Relaxed surfaces of LiPt2Al4 (R-3m)

Miller indices refer to the conventional cell with roughly a = 4.2 Å, c = 20.6 Å. A slab's termination, or an adsorbate's site, needn't be the most stable one. Unless it was free, the lattice is the bulk crystal's, which may come from another functional.

A (01-12) slab (32 Al, 8 Li and 16 Pt atoms), relaxed in r2SCAN:
56
Lattice="7.2695 0 0 0 8.4895 0 0 0 28.0634" pbc="T T F"
Li 0.005 0 7.018
Al 5.989 2.19 8.076
Al 5.989 6.299 8.076
Al 2.481 0 8.281
Al 2.397 4.245 8.294
Pt 4.915 0 8.867
Pt 1.162 2.093 8.866
Pt 4.816 4.245 8.949
Pt 1.162 6.396 8.866
Al 0.025 4.245 9.621
Al 3.578 2.109 9.663
Al 3.578 6.381 9.663
Al 0.068 0 9.759
Li 6.033 2.14 10.653
Li 6.033 6.35 10.653
Al 4.677 0 11.372
Al 1.269 2.134 11.44
Al 4.655 4.245 11.425
Al 1.269 6.355 11.44
Pt 7.183 4.245 12.248
Pt 7.187 0 12.285
Pt 3.641 2.111 12.344
Pt 3.641 6.378 12.344
Al 2.291 0 13.135
Al 2.29 4.245 13.122
Al 6.167 2.125 13.208
Al 6.167 6.364 13.208
Li 4.797 0 14.011
Li 4.785 4.245 14.053
Al 0.023 0 14.942
Al 3.415 2.119 14.856
Al 0.021 4.245 14.929
Al 3.415 6.37 14.856
Pt 5.941 2.133 15.72
Pt 5.941 6.356 15.72
Pt 2.399 0 15.815
Pt 2.395 4.245 15.778
Al 4.927 0 16.639
Al 1.043 2.111 16.623
Al 1.043 6.379 16.623
Al 4.905 4.245 16.691
Li 3.548 2.105 17.41
Li 3.548 6.384 17.41
Al 2.245 4.245 18.305
Al 2.287 0 18.442
Al 6.004 2.136 18.401
Al 6.004 6.354 18.401
Pt 4.766 0 19.114
Pt 1.15 2.151 19.197
Pt 4.667 4.245 19.196
Pt 1.15 6.338 19.197
Al 7.185 0 19.769
Al 7.1 4.245 19.782
Al 3.592 2.054 19.988
Al 3.592 6.435 19.988
Li 2.307 4.245 21.045

A (0001) slab (16 Al, 4 Li and 8 Pt atoms), relaxed in r2SCAN:
28
Lattice="4.2447 0 0 0 7.3521 0 0 0 27.9078" pbc="T T F"
Li 0 0.003 7.04
Al 2.122 1.276 8.303
Al 0 4.866 8.284
Pt 2.122 6.152 8.774
Pt 0 2.435 8.877
Al 2.122 3.698 9.695
Al 0 7.341 9.758
Al 0 2.477 11.334
Al 2.122 6.12 11.281
Pt 0 0.007 12.296
Pt 2.122 3.686 12.309
Al 2.122 1.231 12.934
Al 0 4.911 12.927
Li 2.122 6.128 13.938
Li 0 2.449 13.97
Al 2.122 3.666 14.98
Al 0 7.347 14.974
Pt 2.122 1.218 15.612
Pt 0 4.891 15.599
Al 0 2.457 16.627
Al 2.122 6.101 16.574
Al 2.122 1.237 18.15
Al 0 4.88 18.213
Pt 2.122 6.142 19.031
Pt 0 2.426 19.134
Al 2.122 3.711 19.624
Al 0 7.301 19.605
Li 2.122 1.222 20.868

A (01-15) slab (16 Al, 4 Li and 8 Pt atoms), relaxed in r2SCAN:
28
Lattice="4.2447 0 0 2.1224 9.1857 0 0 0 24.3904" pbc="T T F"
Li 4.241 6.383 6.955
Al 4.243 1.637 7.48
Pt 2.12 0.258 7.596
Al 2.12 8.072 7.832
Al 2.12 5.216 8.392
Pt 4.244 3.826 8.776
Al 2.122 2.325 9.054
Al 4.246 8.614 9.908
Pt 2.125 7.141 10.22
Al 4.246 5.798 10.455
Li 2.122 4.266 10.862
Al 4.243 2.711 11.022
Pt 2.121 1.431 11.569
Al 2.122 9.08 11.789
Al 2.123 6.218 12.602
Pt 4.246 4.681 12.822
Al 2.124 3.401 13.368
Li 4.245 1.845 13.529
Al 2.121 0.314 13.935
Pt 2.12 8.156 14.17
Al 4.244 6.683 14.483
Al 4.245 3.787 15.337
Pt 2.123 2.286 15.614
Al 4.247 0.896 15.998
Al 2.124 7.225 16.558
Pt 4.247 5.854 16.794
Al 2.124 4.475 16.911
Li 4.249 8.914 17.435

A (11-20) slab (20 Al, 5 Li and 10 Pt atoms), relaxed in r2SCAN:
35
Lattice="7.2695 0 0 -2.4786 6.9217 0 0 0 22.7095" pbc="T T F"
Li 0 0 6.632
Al 0.012 2.723 7.129
Al 4.779 4.199 7.129
Pt 4.939 1.679 7.229
Pt -0.149 5.243 7.229
Al 2.556 0.868 7.256
Al 2.235 6.053 7.256
Al 5.999 0.796 9.241
Pt 1.158 1.748 9.237
Al 3.563 2.57 9.219
Al 1.228 4.352 9.219
Pt 3.633 5.174 9.237
Al -1.208 6.126 9.241
Li -1.239 3.461 9.325
Li 0 0 11.355
Al 2.505 0.89 11.355
Pt 4.894 1.741 11.355
Al 0.129 2.649 11.355
Al 4.662 4.272 11.355
Pt -0.103 5.181 11.355
Al 2.286 6.032 11.355
Li -1.239 3.461 13.384
Al 5.999 0.796 13.468
Pt 1.158 1.748 13.472
Al 3.563 2.57 13.49
Al 1.228 4.352 13.49
Pt 3.633 5.174 13.472
Al -1.208 6.126 13.468
Al 2.556 0.868 15.454
Pt 4.939 1.679 15.48
Pt -0.149 5.243 15.48
Al 2.235 6.053 15.454
Al 0.012 2.723 15.58
Al 4.779 4.199 15.58
Li 0 0 16.078

A (01-12) slab (16 Al, 4 Li and 8 Pt atoms), relaxed in r2SCAN with the first 11 atoms held:
28
Lattice="4.2447 0 0 0 7.2695 0 0 0 27.2485" pbc="T T F"
Al 0 4.671 11.386
Al 2.122 1.248 11.461
Pt 2.122 3.637 12.317
Pt 0 7.184 12.286
Al 0 2.304 13.141
Al 2.122 6.15 13.217
Li 0 4.791 14.032
Al 2.122 3.432 14.847
Al 0 0.009 14.922
Pt 2.122 5.945 15.746
Pt 0 2.398 15.778
Li 0 0.024 7
Al 2.122 5.946 8.069
Al 0 2.471 8.277
Pt 2.122 1.155 8.804
Pt 0 4.887 8.896
Al 0 0.08 9.743
Al 2.122 3.56 9.684
Li 2.122 6.027 10.651
Al 2.122 1.059 16.572
Al 0 4.909 16.66
Li 2.122 3.546 17.39
Al 0 2.317 18.413
Al 2.122 6.008 18.419
Pt 2.122 1.166 19.111
Pt 0 4.751 19.155
Al 0 7.195 19.732
Al 2.122 3.576 19.957

A (2 1 -3 10) slab (36 Al, 9 Li and 18 Pt atoms), relaxed in r2SCAN:
63
Lattice="8.418 0 0 -2.1404 11.0247 0 0 0 26.1351" pbc="T T F"
Li 3.984 2.095 7.916
Pt -0.24 10.954 8.158
Al 0.139 1.955 8.259
Al 6.956 6.005 8.484
Al 1.246 5.974 8.572
Al -0.133 8.454 8.81
Li 4.102 5.898 8.989
Pt 6.469 3.612 9.169
Pt 2.01 3.69 9.186
Al 1.81 10.25 9.367
Al 6.231 10.269 9.377
Al 6.302 1.182 9.754
Al 2.103 1.342 10.134
Pt 1.99 7.809 10.138
Pt 6.236 7.797 10.158
Al 4.19 3.353 10.412
Al 0.051 3.393 10.641
Li 4.06 9.634 10.623
Al 6.295 5.334 11.023
Al 2.07 5.331 11.171
Pt 4.261 0.855 11.307
Pt -0.068 0.88 11.392
Al 4.07 7.247 11.564
Al -0.015 7.364 11.566
Li 6.266 2.815 11.928
Al 6.35 9.434 12.092
Al 1.973 9.388 12.21
Pt 4.231 4.89 12.502
Pt -0.065 4.96 12.63
Al 6.215 0.337 12.801
Al 2.168 0.405 12.772
Li 6.278 6.939 13.068
Al 0.063 2.516 13.334
Al 4.11 2.448 13.363
Pt 4.202 8.918 13.505
Pt -0.094 8.987 13.633
Al 2.164 4.489 13.925
Al 6.205 4.443 14.043
Li 0.012 0.038 14.207
Al 4.152 6.514 14.569
Al 0.068 6.631 14.571
Pt 6.346 1.973 14.744
Pt 2.017 1.998 14.828
Al 2.067 8.547 14.964
Al 6.26 8.544 15.112
Li 0.077 4.244 15.512
Al 4.086 10.485 15.494
Al -0.053 10.525 15.723
Al 4.175 1.511 16.001
Pt 2.147 6.069 15.997
Pt 6.32 6.081 15.977
Al -0.024 1.671 16.381
Al 2.327 3.627 16.768
Al 6.325 3.609 16.758
Pt 2.127 10.187 16.949
Pt 6.086 10.266 16.966
Li 0.036 7.979 17.146
Al 4.27 5.424 17.325
Al 2.891 7.903 17.563
Al 5.599 7.872 17.651
Al 6.138 0.898 17.877
Pt 4.377 2.924 17.977
Li 2.294 0.758 18.22

A (12-35) slab (32 Al, 8 Li and 16 Pt atoms), relaxed in r2SCAN:
56
Lattice="7.2695 0 0 1.2393 11.1619 0 0 0 24.3716" pbc="T T F"
Li 7.163 4.04 7.403
Al 3.624 10.738 7.545
Li 7.758 7.425 7.582
Pt 2.763 8.437 7.59
Al 5.922 1.666 7.9
Al 3.41 5.987 8.085
Pt 6.038 10.584 8.097
Al 5.106 8.259 8.162
Al 2.344 3.523 8.647
Pt 1.056 1.403 8.651
Al 1.202 10.178 8.658
Pt 4.779 3.642 9.093
Al 6.01 5.863 9.077
Al 3.559 1.22 9.392
Pt 1.191 5.535 9.668
Al 2.419 7.867 9.933
Al 7.22 3.252 10.031
Li 6.081 0.794 10.356
Al 5.99 9.734 10.385
Pt 4.814 7.512 10.712
Al 3.505 5.289 10.76
Al 1.284 0.643 11.08
Al 7.357 7.271 11.229
Pt 1.173 9.61 11.261
Al 4.663 2.72 11.498
Li 5.979 5.027 11.558
Pt 3.688 0.376 11.896
Al 3.574 9.312 12.128
Al 1.217 4.684 12.244
Pt 7.133 2.458 12.476
Li 6.082 8.969 12.814
Al 6.158 0.114 12.874
Pt 3.618 4.386 13.11
Al 4.703 6.725 13.143
Al 2.268 2.191 13.292
Al 1.286 8.707 13.612
Pt 7.247 6.484 13.66
Li 4.74 2.04 14.015
Al 6.07 4.262 13.987
Al 4.84 10.744 14.341
Al 2.372 6.129 14.438
Pt 3.6 8.461 14.703
Al 7.262 1.614 14.98
Al 6.05 8.133 15.295
Pt 7.282 10.354 15.279
Pt 2.495 1.431 15.721
Al 3.588 3.818 15.713
Al 2.447 10.473 15.725
Al 6.954 5.737 16.209
Pt 6.022 3.412 16.274
Al 1.38 8.009 16.286
Al 4.899 1.169 16.472
Al 1.167 3.258 16.826
Pt 2.028 5.559 16.782
Li 4.302 6.572 16.79
Li 4.897 9.956 16.969

A (1 2 -3 14) slab (44 Al, 11 Li and 22 Pt atoms), relaxed in r2SCAN:
77
Lattice="9.4277 0 0 0 11.2305 0 0 0 26.7243" pbc="T T F"
Li 6.574 0.504 7.99
Pt 9.215 1.559 8.119
Al 9.353 10.341 8.201
Li 5.334 5.057 8.261
Li 5.174 9.084 8.277
Al 0.684 3.863 8.487
Al 7.386 3.168 8.661
Al 2.382 9.053 8.693
Pt 3.663 -0.001 8.964
Al 4.625 2.39 9.04
Pt 8.284 5.507 8.979
Al 9.282 7.843 9.24
Al 1.784 1.523 9.566
Al 6.604 7.203 9.72
Pt 2.794 4.014 9.823
Pt 7.487 9.591 9.775
Al 3.652 6.49 9.924
Al 8.371 0.776 10.294
Al 5.597 11.086 10.546
Al 0.8 5.604 10.571
Pt 6.463 2.309 10.915
Pt 1.807 7.967 10.925
Al 2.739 10.367 11.087
Al 7.435 4.726 11.177
Li 3.731 1.583 11.374
Al 4.715 4.02 11.571
Al 9.271 9.605 11.565
Pt 5.519 6.396 11.829
Pt 0.905 0.776 11.946
Al 1.703 3.2 11.966
Al 6.5 8.832 12.095
Li 2.748 5.637 12.338
Al 8.345 2.392 12.591
Al 3.81 8.071 12.582
Pt 9.366 4.776 12.919
Pt 4.619 10.458 12.856
Al 0.7 7.192 13.026
Al 5.612 1.593 13.216
Li 1.783 9.626 13.362
Al 7.381 6.429 13.509
Al 2.866 0.829 13.698
Pt 3.627 3.246 13.805
Pt 8.375 8.795 13.868
Al 4.648 5.629 14.133
Al 9.184 11.181 14.143
Li 0.818 2.385 14.386
Al 6.494 10.421 14.63
Al 1.863 4.822 14.758
Pt 2.661 7.246 14.779
Pt 7.474 1.626 14.896
Al 8.279 4.002 15.153
Al 3.723 9.648 15.159
Li 9.263 6.438 15.35
Al 5.559 3.296 15.548
Al 0.827 8.886 15.637
Pt 1.759 0.055 15.799
Pt 6.531 5.713 15.809
Al 2.766 2.418 16.154
Al 7.397 8.167 16.178
Al 4.623 7.246 16.431
Al 9.341 1.531 16.801
Pt 0.772 4.007 16.901
Pt 5.507 9.661 16.949
Al 6.39 0.819 17.004
Al 1.782 6.499 17.159
Al 3.711 0.179 17.484
Pt 4.71 2.515 17.745
Al 8.369 5.631 17.685
Pt 9.331 8.022 17.76
Al 1.184 10.199 18.032
Al 5.608 4.854 18.064
Al 2.882 4.159 18.237
Li 7.82 10.169 18.447
Li 7.66 2.965 18.463
Al 3.64 8.911 18.523
Pt 3.778 6.463 18.605
Li 6.42 7.518 18.734

A (0001) slab (8 Al, 2 Li and 4 Pt atoms), relaxed in r2SCAN with the first 6 atoms held:
14
Lattice="4.2447 0 0 -2.1224 3.6761 0 0 0 26.9031" pbc="T T F"
Al 0 2.451 11.312
Pt 0 0 12.289
Al 2.122 1.225 12.949
Li 0 2.451 13.954
Al 0 0 14.959
Pt 2.122 1.225 15.618
Li 0 0 7.042
Al 2.122 1.225 8.323
Pt 0 2.451 8.768
Al 0 0 9.767
Al 0 2.451 16.573
Al 2.122 1.225 18.222
Pt 0 2.451 19.025
Al 0 0 19.608

A (22-43) slab (40 Al, 10 Li and 20 Pt atoms), relaxed in r2SCAN:
70
Lattice="7.3521 0 0 1.2254 13.8514 0 0 0 24.4675" pbc="T T F"
Li 6.093 6.308 7.143
Pt 3.699 4.857 7.493
Al 1.334 5.596 7.467
Li 1.277 13.291 7.521
Al 3.574 7.401 7.665
Al 5.391 3.072 7.849
Pt 1.159 8.073 7.891
Al 6.212 9.099 8.081
Al 1.253 10.574 8.263
Pt 6.246 11.613 8.413
Al 3.779 12.237 8.43
Al 4.967 0.329 8.681
Pt 2.466 0.908 8.951
Al 7.445 1.806 9.106
Al 2.46 3.443 9.153
Pt 7.298 4.336 9.194
Al 4.935 5.247 9.541
Li 2.481 6.105 9.714
Al 7.315 6.973 9.734
Pt 4.895 7.777 9.854
Al 2.448 8.708 10.007
Al 4.943 10.3 10.248
Pt 2.512 11.195 10.454
Al 7.448 11.962 10.493
Li 4.979 12.9 10.747
Al 2.435 13.761 10.801
Pt 6.123 0.666 11.034
Al 3.679 1.644 11.083
Al 6.077 3.176 11.285
Pt 3.654 4.165 11.446
Al 1.18 4.746 11.426
Li 6.119 5.821 11.758
Al 3.655 6.803 11.846
Pt 1.183 7.382 11.954
Al 6.126 8.438 12.094
Al 1.226 9.9 12.373
Pt 6.169 10.956 12.513
Al 3.697 11.535 12.622
Li 1.233 12.517 12.71
Pt 2.473 0.322 13.022
Al 6.172 13.592 13.042
Al 7.402 1.311 13.183
Al 2.448 2.842 13.384
Pt 7.355 3.82 13.434
Al 4.917 4.577 13.666
Li 2.373 5.438 13.72
Al 7.256 6.376 13.974
Pt 4.84 7.143 14.013
Al 2.409 8.038 14.22
Al 4.904 9.63 14.46
Pt 2.457 10.561 14.614
Al 7.389 11.365 14.733
Li 4.871 12.233 14.753
Al 2.417 13.091 14.927
Pt 6.181 0.151 15.274
Al 3.667 1.044 15.315
Al 6.034 2.681 15.361
Pt 3.661 3.579 15.517
Al 1.159 4.157 15.786
Al 3.573 6.101 16.037
Pt 1.106 6.725 16.054
Al 6.099 7.764 16.205
Al 1.141 9.239 16.387
Al 0.736 1.415 16.618
Pt 6.193 10.265 16.577
Al 3.778 10.937 16.803
Li 6.075 5.047 16.947
Al 6.018 12.742 17
Pt 3.653 13.481 16.975
Li 1.259 12.03 17.325

A (12-35) slab (64 Al, 16 Li and 32 Pt atoms), relaxed in r2SCAN:
112
Lattice="11.2305 0 0 -1.6044 14.4501 0 0 0 24.749" pbc="T T F"
Li -1.579 14.448 7.013
Al 8.715 0.953 7.424
Al 7.94 8.108 7.49
Pt 6.418 1.788 7.725
Pt 5.635 9.08 7.672
Li 3.065 7.994 7.82
Li 3.904 0.683 7.858
Al 4.167 11.048 8.055
Al 5.248 3.966 8.192
Al 10.235 4.801 8.291
Pt 7.808 5.705 8.335
Al 5.471 6.66 8.253
Al 9.475 11.993 8.285
Pt 7.172 13.031 8.27
Al 4.731 13.762 8.289
Al 1.503 1.581 8.663
Al 0.583 8.722 8.657
Pt 10.35 2.337 8.777
Pt 9.476 9.567 8.86
Al 7.981 3.311 8.989
Al 7.122 10.617 8.973
Al 3.137 5.397 9.286
Al 2.326 12.606 9.313
Pt -0.029 13.561 9.334
Pt 0.751 6.3 9.402
Al 9.564 7.083 9.56
Al 8.788 14.329 9.639
Pt 2.433 10.116 9.835
Pt 3.316 2.933 9.859
Al 4.76 9.109 9.944
Li 7.956 0.823 9.963
Al 5.582 1.87 9.993
Li 7.148 8.08 9.987
Al 0.843 3.868 10.12
Al 0.017 11.104 10.127
Al 6.398 12.78 10.695
Al 3.218 0.405 10.776
Al 7.192 5.56 10.752
Pt 4.839 6.735 10.821
Al 2.408 7.623 10.779
Pt 4.024 13.939 10.829
Li 0.745 1.347 11.116
Li -0.099 8.572 11.134
Al 9.629 2.451 11.174
Al 8.789 9.707 11.224
Pt 7.209 3.132 11.53
Al 4.842 4.297 11.524
Pt 6.371 10.361 11.523
Al 4.017 11.508 11.485
Al -0.032 6.063 11.838
Al -0.795 13.288 11.817
Pt 8.791 7.122 12.064
Pt 7.997 14.334 12.063
Al 2.439 2.916 12.28
Al 1.618 10.15 12.293
Li 4.816 1.778 12.39
Li 4.008 9.009 12.359
Al 7.206 0.638 12.456
Al 6.385 7.872 12.469
Pt 0.033 3.665 12.685
Pt -0.778 10.904 12.686
Al 8.856 4.724 12.911
Al 8.014 11.95 12.931
Pt 2.453 0.427 13.226
Al 3.982 6.491 13.225
Pt 1.615 7.656 13.219
Al 3.203 13.73 13.264
Al 0.035 1.081 13.525
Li 8.923 2.216 13.615
Al -0.805 8.337 13.575
Li 8.079 9.44 13.633
Pt 3.985 4.052 13.928
Pt 3.195 11.299 13.92
Al 6.416 3.164 13.97
Al 1.632 5.228 13.997
Al 5.606 10.382 13.972
Al 0.822 12.457 14.054
Al 7.981 6.92 14.629
Al 7.203 14.134 14.622
Al 4.064 1.678 14.805
Li 1.676 2.708 14.762
Al 3.242 8.918 14.756
Li 0.868 9.964 14.786
Pt 6.391 0.672 14.914
Pt 5.508 7.854 14.89
Al 9.662 10.909 15.11
Al 10.49 3.705 15.189
Pt 8.073 4.488 15.347
Pt 7.248 11.677 15.414
Al 4.894 12.632 15.436
Al 5.687 5.39 15.463
Al 1.702 0.171 15.776
Al 0.843 7.477 15.76
Pt 10.579 1.221 15.889
Pt 9.705 8.45 15.972
Al 8.241 2.066 16.092
Al 7.321 9.206 16.085
Pt 1.016 5.083 16.414
Al 3.353 4.128 16.496
Al 9.819 5.987 16.457
Al 2.488 11.476 16.46
Pt 0.048 12.207 16.479
Al 8.975 13.245 16.464
Al 3.576 6.822 16.557
Al 3.052 14.19 16.694
Li 5.759 2.794 16.929
Li 4.92 10.105 16.891
Pt 2.406 8.999 17.024
Pt 3.189 1.708 17.077
Al 0.884 2.679 17.259
Al 0.109 9.835 17.325
Li 8.799 10.79 17.736

A (10-17) slab (20 Al, 5 Li and 10 Pt atoms), relaxed in r2SCAN:
35
Lattice="4.2447 0 0 -2.1224 10.9732 0 0 0 24.8771" pbc="T T F"
Li 0 10.407 7.292
Al 0 7.511 7.419
Pt 0 1.606 7.521
Al 2.122 5.913 7.741
Al 0 4.079 8.104
Pt 2.122 8.393 8.352
Al 2.122 1.972 8.625
Al 2.122 10.757 9.269
Pt 2.122 4.334 9.638
Al 0 8.86 9.906
Li 0 2.359 10.164
Al 2.122 6.916 10.396
Pt 2.122 0.329 10.67
Al 0 4.903 10.902
Al 2.122 2.659 11.686
Pt 0 7.244 11.921
Al 0 0.687 12.188
Li 2.122 5.226 12.439
Al 0 9.765 12.689
Pt 0 3.209 12.956
Al 2.122 7.793 13.191
Al 0 5.55 13.975
Pt 2.122 10.123 14.207
Al 2.122 3.536 14.481
Li 0 8.094 14.713
Al 0 1.593 14.971
Pt 2.122 6.119 15.239
Al 0 10.669 15.608
Al 2.122 8.48 16.252
Pt 2.122 2.059 16.526
Al 0 6.373 16.773
Al 2.122 4.539 17.136
Pt 0 8.847 17.356
Al 0 2.942 17.458
Li 0 0.046 17.585
